Relaxed structures from a DFT study of these cases:
- bis(cyclopentadienyl)dihydridomolybdenum adsorbed on a full inhibitor layer of acetylacetone (enol) (bound by Hacac + OH* → C5H7O2* + H2O; 3.6 per nm²) on amorphous Al2O3 with 7.2 OH per nm²
- the reaction O-H* + MoCp2H2 → O-MoH2(C5H5)* + CpH (MoCp2H2 = bis(cyclopentadienyl)dihydridomolybdenum) at a full inhibitor layer of acetylacetone (enol) (bound by Hacac + OH* → C5H7O2* + H2O; 3.6 per nm²) on amorphous Al2O3 with 7.2 OH per nm²
- the reaction [C5H7O2]* + MoCp2H2 → H* + [C5H7O2]MoH(C5H5)2 (MoCp2H2 = bis(cyclopentadienyl)dihydridomolybdenum) at a full inhibitor layer of acetylacetone (enol) (bound by Hacac + OH* → C5H7O2* + H2O; 3.6 per nm²) on amorphous Al2O3 with 7.2 OH per nm²
- bis(cyclopentadienyl)dihydridomolybdenum adsorbed on a full inhibitor layer of acetylacetone (enol) (bound by Hacac + OH* → C5H7O2* + H2O; 3.6 per nm²), less one molecule per cell, on amorphous Al2O3 with 7.2 OH per nm²
- the reaction O-H* + MoCp2H2 → O-MoH2(C5H5)* + CpH (MoCp2H2 = bis(cyclopentadienyl)dihydridomolybdenum) at a full inhibitor layer of acetylacetone (enol) (bound by Hacac + OH* → C5H7O2* + H2O; 3.6 per nm²), less one molecule per cell, on amorphous Al2O3 with 7.2 OH per nm²

They can include metastable forms and reference structures, such as a clean host or a free molecule. Learned potentials proposed many of the starting structures, and made any amorphous part.

A slab (Al36C15H32O64), relaxed in r2SCAN+rVV10 with the first 52 atoms held:
147
Lattice="10.3634 0 0 -0.0736 10.699 0 0 0 30" pbc="T T F"
H 0.559 4.656 6
H 9.607 0.713 6.199
H 5.632 10.403 6.731
O 0.467 5.129 6.829
O 9.748 10.666 6.761
H 9.216 6.821 7.071
O 5.081 10.394 7.52
H 5.85 3.325 7.611
H 1.074 0.032 7.696
O 8.667 6.339 7.703
O 9.895 2.857 7.856
O 7.309 9.059 7.923
O 7.394 1.112 8.008
O 5.21 2.731 8.013
O 2.407 3.369 8.13
Al 9.449 4.684 8.081
Al 1.776 5.05 8.104
O 2.843 6.349 8.106
Al 8.641 10.293 8.097
O 1.708 0.529 8.281
Al 1.059 2.227 8.485
Al 5.694 1.061 8.626
O 7.882 4.029 8.639
O 9.609 8.793 8.656
Al 8.473 2.212 8.85
Al 5.698 9.097 8.78
Al 8.071 7.672 8.858
O 3.776 9.044 9.201
Al 3.864 3.176 9.336
O 0.419 4.942 9.326
O 9.387 0.712 9.424
Al 3.141 7.388 9.432
O 4.031 1.361 9.509
O 6.329 7.542 9.528
Al 2.936 10.63 9.5
O 5.972 10.427 9.972
Al 6.879 4.149 10.114
O 0.801 2.328 10.245
O 5.134 4.168 10.174
Al 10.305 8.272 10.16
O 1.593 7.613 10.329
O 9.011 7.104 10.36
O 7.605 2.534 10.503
O 2.728 4.054 10.619
Al 0.226 0.58 10.739
O 4.096 6.629 10.674
Al 0.954 4.024 10.781
O 1.936 10.629 10.955
O 7.274 5.504 11.122
Al 5.875 6.843 11.183
O 9.971 9.604 11.252
Al 4.009 4.947 11.604
Al 5.901 10.114 11.639
Al 8.885 5.951 11.721
O 10.025 4.573 11.917
Al 8.028 1.83 12.084
Al 2.003 7.264 12.069
O 9.714 1.264 12.225
O 6.43 8.445 12.193
O 4.392 10.483 12.499
O 6.834 0.623 12.557
O 2.496 5.649 12.552
O 5.228 5.988 12.619
O 0.267 7.399 12.615
O 4.557 3.533 12.722
Al 2.547 10.396 12.686
Al 10.098 9.104 12.894
O 2.717 8.54 13.068
O 7.735 3.165 13.189
O 2.354 1.368 13.379
O 8.616 5.922 13.593
O 0.836 10.226 13.578
Al 6.059 3.289 13.743
Al 0.319 1.195 13.768
Al 3.53 2.567 13.805
Al 9.583 4.312 13.779
Al 7.127 8.45 13.877
Al 5.393 0.212 14.006
O 0.359 2.954 14.034
O 8.882 8.524 14.016
Al 2.306 5.319 14.279
Al 5.17 6.114 14.323
Al 10.013 6.989 14.387
O 5.089 1.881 14.47
H 1.203 3.241 14.489
O 0.59 5.485 14.498
O 6.716 9.972 14.692
O 2.732 3.743 14.798
O 6.537 7.116 14.839
O 6.048 4.656 14.851
O 3.516 6.556 14.872
Al 2.894 8.314 14.932
O 4.015 9.883 14.942
O 9.356 1.019 15.073
O 1.001 8.067 15.139
Al 7.572 5.565 15.333
O 8.739 4.143 15.443
H 0.633 8.819 15.623
Al 7.945 0.059 15.808
H 4.171 9.882 15.901
O 7.36 1.771 16.057
Al 9.056 2.547 16.107
O 9.117 6.636 16.086
O 0.515 2.511 16.61
H 6.659 1.978 16.677
O 3.08 8.496 16.741
O 9.121 9.833 16.831
H 0.992 5.175 16.863
H 3.03 2.827 16.952
H 1.285 6.903 16.979
O 6.821 5.693 17.077
H 2.746 1.112 17.191
C 9.614 6.244 17.236
H 3.316 7.662 17.151
O 6.565 10.328 17.208
C 0.716 6.083 17.411
C 2.584 2.1 17.637
C 1.113 2.345 17.716
H 0.802 8.834 17.933
O 8.678 2.677 17.975
C 9.112 9.48 18.068
C 7.405 5.781 18.189
C 8.792 5.941 18.307
C 6.711 9.809 18.353
H 0.961 5.952 18.464
H 3.062 2.128 18.615
H 4.689 9.201 18.564
C 0.088 9.2 18.671
C 7.961 9.411 18.848
C 0.439 2.37 18.946
C 9.422 2.54 19.003
H 0.484 10.152 19.041
C 5.467 9.669 19.176
H 9.256 5.776 19.269
H 5.994 4.73 19.385
C 6.536 5.678 19.405
H 5.788 6.473 19.356
H 5.098 10.666 19.434
H 0.019 8.512 19.513
H 0.997 2.24 19.863
H 8.039 9.035 19.858
H 5.631 9.104 20.092
C 8.708 2.539 20.322
H 7.098 5.768 20.332
H 8.083 1.643 20.376
H 8.041 3.4 20.375
H 9.394 2.547 21.167

A slab (Al36C25H44MoO64), relaxed in r2SCAN+rVV10 with the first 52 atoms held:
170
Lattice="10.3634 0 0 -0.0736 10.699 0 0 0 32.5" pbc="T T F"
H 0.559 4.656 6
H 9.607 0.713 6.199
H 5.632 10.403 6.731
O 0.467 5.129 6.829
O 9.748 10.666 6.761
H 9.216 6.821 7.071
O 5.081 10.394 7.52
H 5.85 3.325 7.611
H 1.074 0.032 7.696
O 8.667 6.339 7.703
O 9.895 2.857 7.856
O 7.309 9.059 7.923
O 7.394 1.112 8.008
O 5.21 2.731 8.013
O 2.407 3.369 8.13
Al 9.449 4.684 8.081
Al 1.776 5.05 8.104
O 2.843 6.349 8.106
Al 8.641 10.293 8.097
O 1.708 0.529 8.281
Al 1.059 2.227 8.485
Al 5.694 1.061 8.626
O 7.882 4.029 8.639
O 9.609 8.793 8.656
Al 8.473 2.212 8.85
Al 5.698 9.097 8.78
Al 8.071 7.672 8.858
O 3.776 9.044 9.201
Al 3.864 3.176 9.336
O 0.419 4.942 9.326
O 9.387 0.712 9.424
Al 3.141 7.388 9.432
O 4.031 1.361 9.509
O 6.329 7.542 9.528
Al 2.936 10.63 9.5
O 5.972 10.427 9.972
Al 6.879 4.149 10.114
O 0.801 2.328 10.245
O 5.134 4.168 10.174
Al 10.305 8.272 10.16
O 1.593 7.613 10.329
O 9.011 7.104 10.36
O 7.605 2.534 10.503
O 2.728 4.054 10.619
Al 0.226 0.58 10.739
O 4.096 6.629 10.674
Al 0.954 4.024 10.781
O 1.936 10.629 10.955
O 7.274 5.504 11.122
Al 5.875 6.843 11.183
O 9.971 9.604 11.252
Al 4.009 4.947 11.604
Al 5.882 10.117 11.64
Al 8.891 5.943 11.72
O 10.024 4.521 11.944
Al 8.016 1.826 12.086
Al 2.002 7.259 12.062
O 9.733 1.318 12.216
O 6.401 8.446 12.196
O 6.83 0.619 12.541
O 2.489 5.644 12.548
O 4.377 10.517 12.499
O 5.232 5.985 12.623
O 0.262 7.385 12.594
Al 2.54 10.402 12.683
O 4.519 3.557 12.757
Al 10.099 9.087 12.897
O 2.721 8.538 13.047
O 7.699 3.136 13.22
O 2.285 1.41 13.347
O 8.6 5.926 13.554
O 0.85 10.214 13.558
Al 0.315 1.169 13.749
Al 3.497 2.563 13.817
Al 6.024 3.32 13.776
Al 9.542 4.326 13.8
Al 7.112 8.458 13.878
Al 5.393 0.222 14.016
O 8.867 8.511 13.999
Al 2.279 5.314 14.272
Al 5.155 6.137 14.327
O 0.222 2.877 14.406
Al 9.978 6.968 14.366
O 5.074 1.892 14.478
O 0.556 5.45 14.452
H 1.161 3.23 14.661
O 6.714 9.989 14.677
O 2.615 3.705 14.796
O 5.997 4.68 14.9
O 3.489 6.552 14.864
O 6.525 7.129 14.863
Al 2.865 8.321 14.907
O 3.978 9.912 14.916
O 9.277 0.893 14.951
O 0.978 8.042 15.084
O 8.623 4.135 15.417
Al 7.521 5.585 15.432
H 0.627 8.695 15.706
Al 9.03 2.473 15.819
H 4.068 9.939 15.884
Al 7.898 10.645 15.887
O 9.148 6.588 16.057
O 7.503 1.646 16.384
H 2.041 1.998 16.529
H 0.996 0.563 16.64
O 2.996 8.564 16.692
H 1.086 4.962 16.822
H 1.393 6.703 16.759
O 9.248 9.792 16.826
H 4.274 3.268 17.143
O 6.646 9.942 17.144
C 1.526 1.322 17.223
H 7.074 1.844 17.232
O 6.871 5.763 17.198
C 9.72 6.107 17.158
H 3.142 7.77 17.206
C 0.832 5.928 17.27
O 9.862 2.558 17.392
H 5.015 0.769 17.661
H 2.28 0.85 17.849
H 0.971 8.773 17.906
C 0.527 2.109 18.013
C 9.227 9.239 17.997
C 4.503 2.859 18.119
C 8.969 5.759 18.242
H 5.212 7.874 18.199
C 6.801 9.227 18.175
C 7.565 5.754 18.257
H 1.116 5.888 18.321
C 4.91 1.564 18.386
C 0.197 9.031 18.633
C 8.069 8.889 18.666
C 5.553 8.714 18.813
H 4.767 9.467 18.779
H 7.171 2.532 18.885
H 0.504 9.989 19.071
H 8.199 0.963 19.247
H 9.476 5.503 19.158
C 0.781 2.428 19.343
C 4.533 3.584 19.332
H 4.281 4.63 19.433
H 0.154 8.287 19.428
H 5.875 6.077 19.515
C 6.889 5.699 19.576
H 8.153 8.361 19.604
H 1.796 2.238 19.672
C 5.226 1.446 19.788
H 5.711 8.358 19.829
H 6.83 4.646 19.872
C 10.34 3.208 20.208
O 9.081 3.326 20.217
H 5.07 0.518 20.323
H 7.463 6.226 20.338
Mo 7.447 1.86 20.431
C 4.959 2.742 20.363
H 0.765 5.068 20.861
H 9.404 10.318 20.912
H 6.768 9.754 21.017
C 0.711 4.04 21.236
C 8.727 0.186 21.437
H 4.927 2.974 21.421
H 1.733 3.697 21.396
C 7.244 10.619 21.443
C 8.962 1.313 22.239
H 0.156 4.073 22.175
C 6.694 0.932 22.264
H 9.922 1.789 22.365
H 5.655 0.976 22.55
C 7.736 1.813 22.726
H 7.613 2.679 23.359

A slab (Al36C25H44MoO64), relaxed in r2SCAN+rVV10 with the first 52 atoms held:
170
Lattice="10.3634 0 0 -0.0736 10.699 0 0 0 32.5" pbc="T T F"
H 0.559 4.656 6
H 9.607 0.713 6.199
H 5.632 10.403 6.731
O 0.467 5.129 6.829
O 9.748 10.666 6.761
H 9.216 6.821 7.071
O 5.081 10.394 7.52
H 5.85 3.325 7.611
H 1.074 0.032 7.696
O 8.667 6.339 7.703
O 9.895 2.857 7.856
O 7.309 9.059 7.923
O 7.394 1.112 8.008
O 5.21 2.731 8.013
O 2.407 3.369 8.13
Al 9.449 4.684 8.081
Al 1.776 5.05 8.104
O 2.843 6.349 8.106
Al 8.641 10.293 8.097
O 1.708 0.529 8.281
Al 1.059 2.227 8.485
Al 5.694 1.061 8.626
O 7.882 4.029 8.639
O 9.609 8.793 8.656
Al 8.473 2.212 8.85
Al 5.698 9.097 8.78
Al 8.071 7.672 8.858
O 3.776 9.044 9.201
Al 3.864 3.176 9.336
O 0.419 4.942 9.326
O 9.387 0.712 9.424
Al 3.141 7.388 9.432
O 4.031 1.361 9.509
O 6.329 7.542 9.528
Al 2.936 10.63 9.5
O 5.972 10.427 9.972
Al 6.879 4.149 10.114
O 0.801 2.328 10.245
O 5.134 4.168 10.174
Al 10.305 8.272 10.16
O 1.593 7.613 10.329
O 9.011 7.104 10.36
O 7.605 2.534 10.503
O 2.728 4.054 10.619
Al 0.226 0.58 10.739
O 4.096 6.629 10.674
Al 0.954 4.024 10.781
O 1.936 10.629 10.955
O 7.274 5.504 11.122
Al 5.875 6.843 11.183
O 9.971 9.604 11.252
Al 4.009 4.947 11.604
Al 5.911 10.153 11.645
Al 8.905 5.925 11.738
O 10.023 4.528 11.962
Al 8.063 1.843 12.096
Al 1.991 7.248 12.064
O 9.76 1.329 12.175
O 6.388 8.47 12.186
O 4.398 10.524 12.502
O 6.871 0.637 12.569
O 2.462 5.625 12.559
O 5.222 5.977 12.61
O 0.239 7.371 12.605
O 4.572 3.537 12.727
Al 2.566 10.383 12.657
Al 10.065 9.122 12.906
O 2.78 8.497 13.032
O 2.333 1.397 13.334
O 7.781 3.148 13.298
O 0.941 10.172 13.479
O 8.571 5.847 13.65
Al 0.347 1.141 13.711
Al 3.517 2.576 13.782
Al 6.054 3.319 13.771
Al 9.446 4.193 13.921
Al 7.067 8.494 13.863
O 8.816 8.462 13.947
Al 5.312 0.216 14.051
O 0.232 2.847 14.293
Al 2.23 5.285 14.282
Al 5.099 6.124 14.303
Al 9.976 6.954 14.349
O 5.089 1.905 14.493
H 1.118 3.196 14.582
O 0.52 5.435 14.586
O 9.413 0.466 14.69
O 2.691 3.714 14.791
O 6.44 7.167 14.801
O 6.615 9.986 14.755
O 6.001 4.694 14.878
O 3.449 6.531 14.862
Al 2.86 8.308 14.891
O 3.884 9.949 14.933
O 0.961 8.079 15.064
H 0.602 8.93 15.35
Al 7.482 5.705 15.356
Al 8.044 0.123 15.567
O 8.54 4.241 15.704
H 4.014 10.025 15.896
O 9.041 6.809 16.032
O 7.343 1.644 16.305
H 2.306 1.96 16.338
H 1.349 0.454 16.438
O 3.042 8.461 16.696
H 6.516 1.364 16.759
Al 8.334 3.021 16.916
H 4.713 3.302 16.883
C 1.715 1.312 17.001
O 9.809 1.962 16.967
H 3.472 5.594 17.017
H 1.022 5.985 17.001
O 6.732 5.959 17.084
H 3.299 7.629 17.098
O 8.346 9.928 17.07
H 1.08 7.706 17.238
C 9.471 6.791 17.258
O 5.45 0.096 17.361
C 0.583 2.134 17.494
C 0.557 6.804 17.56
H 2.385 0.998 17.802
C 4.365 3.775 17.79
H 6.753 3.483 17.895
C 3.692 4.958 17.862
C 7.257 6.308 18.174
C 8.586 6.698 18.315
C 8.093 9.798 18.318
C 5.567 10.133 18.4
C 0.77 3.075 18.524
H 0.713 6.65 18.626
H 3.59 9.402 18.57
O 8.847 3.667 18.651
H 10.103 9.146 18.71
H 1.762 3.237 18.918
C 6.842 9.74 18.914
H 6.985 1.888 18.967
C 4.53 3.228 19.141
C 10.084 3.741 19.109
H 4.39 2.153 19.246
C 3.341 5.202 19.236
C 9.318 9.731 19.187
C 4.358 9.797 19.242
H 9.773 0.056 19.282
H 5.522 6.844 19.269
H 8.977 6.84 19.31
C 6.409 6.216 19.399
H 5.889 5.23 19.518
H 2.833 6.089 19.6
H 4.041 0.02 19.688
Mo 6.825 3.389 19.661
H 6.843 9.389 19.94
C 3.781 4.159 20.001
H 4.573 9.087 20.042
H 9.11 9.348 20.186
C -0.014 4.552 20.336
H 0.987 4.973 20.269
H 6.935 6.497 20.308
H 9.61 5.338 20.452
H 6.771 0.621 20.859
H 9.012 2.053 21.027
H 3.634 4.058 21.068
C 6.832 1.649 21.172
H 10.33 3.921 21.228
C 8.025 2.421 21.259
H 4.716 2.179 21.532
C 5.752 2.473 21.545
C 7.67 3.746 21.69
C 6.247 3.765 21.843
H 8.334 4.548 21.954
H 5.653 4.618 22.128
